Relaxed structures: Pb(111) on Mo2C(110) (ζ-Fe2N structure)

The metal film is strained to fit the substrate, and the learned potential PET-MAD placed it. DFT then relaxed the substrate's upper half and the film's two nearest planes, with the rest of the film rigid.

The strained film alone (44 Pb atoms), relaxed in r2SCAN+rVV10:
44
Lattice="-7.6644 5.1975 0 -7.6644 -10.395 0 0 0 31.7272" pbc="T T F"
Pb -12.132 -4.957 17.548
Pb -3.748 -0.741 17.542
Pb -0.256 -0.274 17.547
Pb -5.839 2.125 17.534
Pb -10.021 -7.855 17.579
Pb -6.561 -7.349 17.561
Pb -8.685 -4.542 17.588
Pb -5.177 -4.038 17.591
Pb -10.697 -1.636 17.573
Pb -7.25 -1.214 17.566
Pb -9.357 1.645 17.574
Pb -11.907 -6.998 20.244
Pb -13.984 -4.165 20.247
Pb -7.031 -3.21 20.246
Pb -8.417 -6.538 20.272
Pb -4.942 -6.033 20.303
Pb -10.522 -3.705 20.254
Pb -3.547 -2.735 20.27
Pb -9.125 -0.372 20.264
Pb -5.633 0.112 20.251
Pb -2.143 0.549 20.288
Pb -7.718 2.894 20.259
Pb -8.157 -8.529 23.201
Pb -13.732 -6.166 23.201
Pb -10.248 -5.694 23.201
Pb -6.764 -5.221 23.201
Pb -12.338 -2.859 23.201
Pb -8.854 -2.386 23.201
Pb -5.37 -1.914 23.201
Pb -1.887 -1.441 23.201
Pb -10.944 0.449 23.201
Pb -7.461 0.921 23.201
Pb -3.977 1.394 23.201
Pb -10.016 -7.741 26.062
Pb -6.532 -7.269 26.062
Pb -12.106 -4.906 26.062
Pb -8.622 -4.434 26.062
Pb -5.138 -3.961 26.062
Pb -10.712 -1.599 26.062
Pb -7.228 -1.126 26.062
Pb -3.745 -0.654 26.062
Pb -0.261 -0.181 26.062
Pb -9.319 1.709 26.062
Pb -5.835 2.181 26.062

The substrate's slab alone (36 C and 72 Mo atoms), relaxed in r2SCAN+rVV10:
108
Lattice="-7.6644 5.1975 0 -7.6644 -10.395 0 0 0 31.7272" pbc="T T F"
Mo -14.864 -4.809 5.5
Mo -7.199 -4.809 5.5
Mo -11.03 -2.988 5.5
Mo -3.366 -2.988 5.5
Mo -7.199 0.388 5.5
Mo -3.366 2.209 5.5
C -6.528 -6.607 5.952
C -10.361 -6.386 5.951
C -6.528 -1.41 5.952
C -10.361 -1.188 5.951
C -2.696 -1.188 5.951
C -6.528 3.788 5.952
Mo -8.489 -7.283 6.355
Mo -12.32 -5.712 6.356
Mo -4.656 -5.712 6.356
Mo -8.489 -2.085 6.355
Mo -4.656 -0.514 6.356
Mo -8.489 3.112 6.355
Mo -9.634 -4.823 7.127
Mo -13.467 -2.974 7.127
Mo -5.802 -2.974 7.127
Mo -9.634 0.375 7.127
Mo -1.97 0.375 7.127
Mo -5.802 2.224 7.127
C -7.717 -9.089 7.166
C -11.549 -3.905 7.166
C -7.717 -3.892 7.166
C -3.885 -3.905 7.166
C -7.717 1.306 7.166
C -3.885 1.293 7.166
Mo -10.766 -7.365 8.102
Mo -14.597 -5.629 8.102
Mo -6.932 -5.629 8.102
Mo -10.766 -2.167 8.102
Mo -3.101 -2.167 8.102
Mo -6.932 -0.432 8.102
Mo -8.235 -8.189 8.992
Mo -12.068 -4.805 8.992
Mo -4.404 -4.805 8.992
Mo -8.235 -2.992 8.992
Mo -4.404 0.393 8.992
Mo -8.235 2.206 8.992
Mo -5.556 -7.382 9.909
Mo -9.388 -5.612 9.909
Mo -5.556 -2.185 9.909
Mo -9.388 -0.414 9.909
Mo -1.724 -0.414 9.909
Mo -5.556 3.013 9.909
C -11.317 -6.497 9.95
C -7.485 -6.497 9.95
C -11.317 -1.299 9.95
C -7.485 -1.299 9.95
C -3.653 -1.299 9.95
C -7.485 3.898 9.95
C -8.639 -9.09 10.86
Mo -10.573 -8.217 10.867
Mo -14.404 -4.779 10.869
Mo -6.739 -4.779 10.869
C -12.471 -3.903 10.861
C -8.639 -3.893 10.86
C -4.807 -3.903 10.861
Mo -10.573 -3.02 10.867
Mo -2.909 -3.02 10.867
Mo -6.739 0.419 10.869
C -8.639 1.305 10.86
C -4.807 1.294 10.861
Mo -7.9 -7.399 11.816
Mo -11.732 -5.595 11.815
Mo -7.9 -2.202 11.816
Mo -11.732 -0.397 11.815
Mo -4.067 -0.397 11.815
Mo -7.9 2.996 11.816
Mo -9.198 -4.761 12.701
Mo -13.032 -3.034 12.702
Mo -5.367 -3.034 12.702
Mo -9.198 0.436 12.701
Mo -1.534 0.436 12.701
Mo -5.367 2.164 12.702
C -12.251 -6.493 13.638
C -8.419 -6.5 13.638
C -12.251 -1.295 13.638
C -8.419 -1.303 13.638
C -4.587 -1.295 13.638
C -8.419 3.895 13.638
Mo -10.332 -7.42 13.682
Mo -14.164 -5.574 13.684
Mo -6.5 -5.574 13.684
Mo -10.332 -2.222 13.682
Mo -2.667 -2.222 13.682
Mo -6.5 -0.376 13.684
Mo -11.48 -4.68 14.448
Mo -3.815 -4.68 14.448
Mo -3.815 0.517 14.448
Mo -7.648 -8.312 14.45
Mo -7.648 -3.114 14.45
Mo -7.648 2.083 14.45
C -9.609 -8.981 14.855
C -13.442 -4.011 14.855
C -5.777 -4.011 14.855
C -9.609 -3.783 14.855
C -5.777 1.187 14.855
C -9.609 1.414 14.855
Mo -8.941 -5.584 15.304
Mo -12.774 -2.21 15.304
Mo -5.11 -2.21 15.304
Mo -8.941 -0.386 15.304
Mo -1.277 -0.386 15.304
Mo -5.11 2.987 15.304

The strained film alone (44 Pb atoms), relaxed in r2SCAN+rVV10:
44
Lattice="-7.6644 5.1975 0 -7.6644 -10.395 0 0 0 31.7272" pbc="T T F"
Pb -10.188 -7.799 17.559
Pb -6.704 -7.327 17.559
Pb -12.278 -4.964 17.559
Pb -8.795 -4.492 17.559
Pb -5.311 -4.019 17.559
Pb -10.885 -1.657 17.559
Pb -7.401 -1.184 17.559
Pb -3.917 -0.712 17.559
Pb -0.433 -0.239 17.559
Pb -9.491 1.651 17.559
Pb -6.008 2.123 17.559
Pb -12.071 -6.996 20.255
Pb -8.587 -6.524 20.255
Pb -5.104 -6.051 20.255
Pb -14.162 -4.161 20.255
Pb -10.678 -3.689 20.255
Pb -7.194 -3.216 20.255
Pb -3.71 -2.744 20.255
Pb -9.284 -0.381 20.255
Pb -5.8 0.091 20.255
Pb -2.317 0.564 20.255
Pb -7.891 2.926 20.255
Pb -8.364 -8.546 23.176
Pb -10.455 -5.711 23.176
Pb -6.971 -5.238 23.176
Pb -12.545 -2.876 23.176
Pb -9.061 -2.403 23.176
Pb -5.577 -1.931 23.176
Pb -2.093 -1.458 23.176
Pb -11.151 0.432 23.176
Pb -7.668 0.904 23.176
Pb -4.184 1.377 23.176
Pb -6.274 4.212 23.176
Pb -10.222 -7.758 26.036
Pb -6.739 -7.285 26.036
Pb -12.313 -4.923 26.036
Pb -8.829 -4.45 26.036
Pb -5.345 -3.978 26.036
Pb -10.919 -1.615 26.036
Pb -7.435 -1.143 26.036
Pb -3.952 -0.67 26.036
Pb -0.468 -0.198 26.036
Pb -9.526 1.692 26.036
Pb -6.042 2.164 26.036
